Trigonal SrAgCl6 from first principles

This crystal was derived from BaAgF6 (R-3m; itself a constructed crystal) by replacing F by Cl, then replacing Ba by Sr.

Method
The geometry is from r2SCAN (VASP, 520 eV cutoff) under symmetry constraints. Single-point runs followed with the hybrid HSE06 (VASP). Values from PBEsol (VASP) follow a separate relaxation.

Computing times, on virtual CPUs of a shared Intel Xeon server
Method | k-points | One run
r2SCAN (VASP) | 7×7×7 | not given
r2SCAN (GPAW) | 7×7×7 | 3.2 min on 8 CPUs
PBEsol (VASP) | 7×7×7 | not given
v2-sregTM (VASP) | 7×7×7 | not given
LAK (VASP) | 7×7×7 | not given
HSE06 (VASP) | 6×6×6 | not given
One run is the wall time to compute the 8-atom cell from scratch, at fixed geometry with those k-points, plus any analysis of its bands, orbitals and charges, which differs between methods. HSE06 (VASP) takes its exact exchange from every second k-point along each axis.

A machine-learned potential finds that this structure, once disturbed, distorts and gains at least 93 meV per atom. HSE06 tends to make a metal's bands too wide and its moments too large, so a GGA is often nearer to measurement. The density of states is a broadened average over interpolated bands, and can be 20% or more from the value at the Fermi level itself.

Structure
The crystal is trigonal (R-3m). Its primitive cell in fractional coordinates:
a, b, c = 6.242, 6.242, 6.242 Å; α, β, γ = 105.12°, 105.12°, 105.12°
Cl 0.3113 0.9702 0.3113
Cl 0.6887 0.0298 0.6887
Cl 0.3113 0.3113 0.9702
Cl 0.6887 0.6887 0.0298
Cl 0.9702 0.3113 0.3113
Cl 0.0298 0.6887 0.6887
Ag 0 0 0
Sr 0.5 0.5 0.5

Stability
At 0 K, local-orbital LDA in the program SIESTA finds it unstable, with imaginary vibration at the zone centre (down to 50i cm⁻¹).

Properties
Formation energy (eV/atom): r2SCAN gives −1.136, PBEsol gives −1.019
Volume per atom (Å³): r2SCAN gives 26.51, PBEsol gives 25.86
Density of states at E_F (states/eV per atom): r2SCAN gives 0.27, HSE06 gives 0.19, PBEsol gives 0.26

It has no band gap in r2SCAN, and the states at the Fermi level are mainly Cl p and Ag d. It has none in HSE06 either. The machine-learned potential SevenNet-0 disagrees on the volume per atom, giving 29.22 Å³. Local-orbital LDA in the program SIESTA disagrees on the volume per atom, giving 23.38 Å³.